Relaxed structures: I4/mmm Y2BiO2(103) on Fm-3m Cu(111)

3 cells of Y2BiO2(103) on 18 of Cu(111), with [3-1-1] along [11-2]; the film is strained by +0.7% and −3.6% in the plane and +1.9% along its normal. The learned potential PET-MAD placed the film on the substrate, for up to three pairs of terminations. DFT then relaxed up to 6 Å on each side of the interface, with the rest of the substrate held and the rest of the film rigid, and the same atoms of each slab alone.

The interface (12 Bi, 108 Cu, 24 O and 24 Y atoms), relaxed in r2SCAN+rVV10:
168
Lattice="-7.5718 -4.3716 0 3.7859 -10.929 0 0 0 35.84" pbc="T T F"
Cu -3.785 -12.391 6.641
Cu -1.261 -12.391 6.641
Cu -5.047 -10.205 6.641
Cu -2.523 -10.205 6.641
Cu 0.001 -10.205 6.641
Cu 2.525 -10.205 6.641
Cu -3.785 -8.019 6.641
Cu -1.261 -8.019 6.641
Cu 1.262 -8.019 6.641
Cu -5.047 -5.834 6.641
Cu -2.523 -5.834 6.641
Cu 0.001 -5.834 6.641
Cu -6.309 -3.648 6.641
Cu -3.785 -3.648 6.641
Cu -1.261 -3.648 6.641
Cu 1.262 -3.648 6.641
Cu -2.523 -1.462 6.641
Cu 0.001 -1.462 6.641
Cu -3.786 -13.849 8.669
Cu -2.524 -11.663 8.669
Cu 0 -11.663 8.669
Cu -3.786 -9.477 8.669
Cu -1.262 -9.477 8.669
Cu 1.262 -9.477 8.669
Cu -5.048 -7.291 8.669
Cu -2.524 -7.291 8.669
Cu 0 -7.291 8.669
Cu 2.524 -7.291 8.669
Cu -6.31 -5.106 8.669
Cu -3.786 -5.105 8.669
Cu -1.262 -5.106 8.669
Cu 1.262 -5.106 8.669
Cu -5.048 -2.92 8.669
Cu -2.524 -2.92 8.669
Cu 0 -2.92 8.669
Cu -1.262 -0.734 8.669
Cu -2.519 -13.113 10.701
Cu -3.781 -10.927 10.701
Cu -1.257 -10.927 10.701
Cu 1.267 -10.927 10.701
Cu -5.043 -8.741 10.701
Cu -2.519 -8.741 10.701
Cu 0.005 -8.741 10.701
Cu 2.529 -8.741 10.701
Cu -6.305 -6.555 10.701
Cu -3.781 -6.555 10.701
Cu -1.257 -6.555 10.701
Cu 1.267 -6.555 10.701
Cu -7.567 -4.369 10.701
Cu -5.043 -4.369 10.701
Cu -2.519 -4.369 10.701
Cu 0.005 -4.369 10.701
Cu -3.781 -2.184 10.701
Cu -1.257 -2.184 10.701
Cu -2.524 -14.566 12.744
Cu -3.792 -12.394 12.743
Cu -5.033 -10.203 12.747
Cu -2.523 -10.193 12.74
Cu 0.006 -10.178 12.741
Cu -6.305 -8.002 12.742
Cu -2.536 -5.828 12.746
Cu 0.012 -5.814 12.734
Cu -3.781 -3.633 12.744
Cu -1.254 -3.637 12.734
Cu -1.254 -12.376 12.753
Cu 1.281 -12.372 12.753
Cu 2.531 -10.207 12.78
Cu -3.779 -8.009 12.778
Cu -1.264 -7.986 12.75
Cu 1.269 -8.006 12.752
Cu -5.059 -5.826 12.758
Cu -0.007 -1.43 12.759
Cu -1.268 -9.423 14.736
Cu -1.268 -5.105 14.736
Cu -3.767 -13.85 14.819
Cu -1.271 -13.841 14.779
Cu -5.023 -11.657 14.817
Cu -2.555 -11.66 14.765
Cu 0.029 -11.622 14.757
Cu -3.78 -9.47 14.827
Cu 1.288 -9.455 14.799
Cu -5.05 -7.285 14.825
Cu 0.02 -7.237 14.782
Cu -6.312 -5.078 14.821
Cu -3.814 -5.093 14.774
Cu 1.31 -5.09 14.754
Cu -2.506 -2.899 14.772
Cu -0.012 -2.86 14.758
Cu 2.521 -11.646 14.926
Cu -2.525 -7.259 14.858
Cu 0.015 -4.351 16.625
Cu -0.022 -13.072 16.745
Cu -1.292 -10.882 16.66
Cu -0.022 -8.713 16.73
Cu -2.526 -4.387 16.739
Cu -6.353 -6.559 16.826
Cu 1.325 -6.533 16.834
Cu -3.765 -15.269 16.931
Cu -2.455 -13.066 16.863
Cu 1.214 -10.876 16.922
Cu -5.06 -8.706 16.92
Cu -2.531 -8.724 16.883
Cu 2.575 -8.713 16.86
Cu -3.792 -6.52 16.897
Cu -1.211 -6.514 16.889
Cu -5.017 -4.35 16.888
Cu -3.753 -10.908 16.95
Cu -1.31 -2.205 16.952
O 0.895 -10.113 18.872
O -0.395 -6.466 18.863
O -1.581 -2.738 18.927
Bi -5.75 -5.997 19.338
Bi -3.24 -13.523 19.377
Bi -4.521 -9.791 19.445
Y -1.139 -10.776 19.513
Y 0.969 -8.03 19.547
Y -0.244 -4.374 19.475
Y -3.599 -3.461 19.543
Y -2.391 -7.12 19.566
Y 2.25 -11.639 19.657
O 0.246 -12.319 20.275
O -0.999 -8.701 20.262
O -2.217 -5.024 20.261
O -1.627 -10.924 21.706
O -2.865 -7.264 21.733
O -4.12 -3.626 21.722
Y -0.18 -12.457 22.438
Y -1.432 -8.829 22.43
Y -2.676 -5.162 22.431
Y -3.567 -11.561 22.551
Bi 1.892 -9.832 22.589
Y -4.816 -7.915 22.557
Bi 0.641 -6.192 22.554
Y -6.069 -4.28 22.555
Bi -0.604 -2.553 22.563
O -2.139 -13.113 23.224
O -3.393 -9.468 23.228
O -4.644 -5.821 23.228
O -3.904 -11.657 24.748
O -5.166 -8.014 24.748
O -6.428 -4.371 24.748
Y -2.451 -13.198 25.438
Bi -0.3 -10.549 25.373
Y -3.713 -9.556 25.438
Bi -1.562 -6.906 25.373
Y -4.975 -5.912 25.438
Bi -2.824 -3.263 25.373
Y 1.709 -7.932 25.491
Y 0.447 -4.289 25.491
Y -0.815 -0.646 25.491
O 3.135 -9.485 26.207
O 1.873 -5.842 26.207
O 0.611 -2.199 26.207
O 1.409 -8.029 27.735
O 0.147 -4.386 27.735
O -1.115 -0.743 27.735
Bi -2.548 -11.241 28.361
Y 2.857 -9.568 28.351
Bi -3.81 -7.598 28.361
Y 1.595 -5.925 28.351
Bi -5.072 -3.955 28.361
Y 0.333 -2.281 28.351
Y 0.805 -12.313 28.647
Y -0.457 -8.67 28.647
Y -1.719 -5.027 28.647
O 0.963 -10.218 29.312
O -0.299 -6.575 29.312
O -1.561 -2.932 29.312

The strained slab of I4/mmm Y2BiO2(103) alone (12 Bi, 24 O and 24 Y atoms), relaxed in r2SCAN+rVV10:
60
Lattice="-7.5718 -4.3716 0 3.7859 -10.929 0 0 0 24" pbc="T T F"
O 0.614 -10.181 6.715
O -0.651 -6.534 6.713
O -1.918 -2.889 6.715
Y 2.022 -11.73 7.381
Y 0.758 -8.089 7.371
Y -0.51 -4.443 7.371
Bi -3.459 -13.492 7.627
Y -1.312 -10.836 7.641
Bi -4.693 -9.89 7.605
Y -2.576 -7.193 7.638
Bi -5.948 -6.293 7.626
Y -3.847 -3.549 7.636
O 0.139 -12.373 8.259
O -1.122 -8.729 8.257
O -2.393 -5.085 8.253
O -1.632 -10.927 9.775
O -2.895 -7.285 9.773
O -4.165 -3.643 9.769
Y -0.212 -12.484 10.489
Y -1.472 -8.839 10.488
Y -2.739 -5.196 10.484
Y -3.61 -11.58 10.56
Y -4.873 -7.937 10.56
Y -6.139 -4.295 10.561
Bi 1.765 -9.892 10.726
Bi 0.498 -6.251 10.733
Bi -0.757 -2.617 10.728
O -2.157 -13.117 11.263
O -3.418 -9.473 11.262
O -4.682 -5.829 11.262
O -3.887 -11.636 12.765
O -5.149 -7.994 12.765
O -6.411 -4.351 12.765
Bi -0.284 -10.528 13.39
Bi -1.546 -6.885 13.39
Bi -2.808 -3.242 13.39
Y -2.435 -13.178 13.454
Y -3.697 -9.535 13.454
Y 1.725 -7.912 13.508
Y -4.959 -5.892 13.454
Y 0.463 -4.269 13.508
Y -0.799 -0.625 13.508
O 3.151 -9.465 14.223
O 1.889 -5.822 14.223
O 0.627 -2.179 14.223
O 1.426 -8.008 15.751
O 0.164 -4.365 15.751
O -1.098 -0.722 15.751
Bi -2.532 -11.22 16.377
Y 2.873 -9.547 16.367
Bi -3.794 -7.577 16.377
Y 1.611 -5.904 16.367
Bi -5.056 -3.934 16.377
Y 0.349 -2.261 16.367
Y 0.821 -12.292 16.663
Y -0.441 -8.649 16.663
Y -1.703 -5.006 16.663
O 0.98 -10.197 17.329
O -0.282 -6.554 17.329
O -1.544 -2.911 17.329
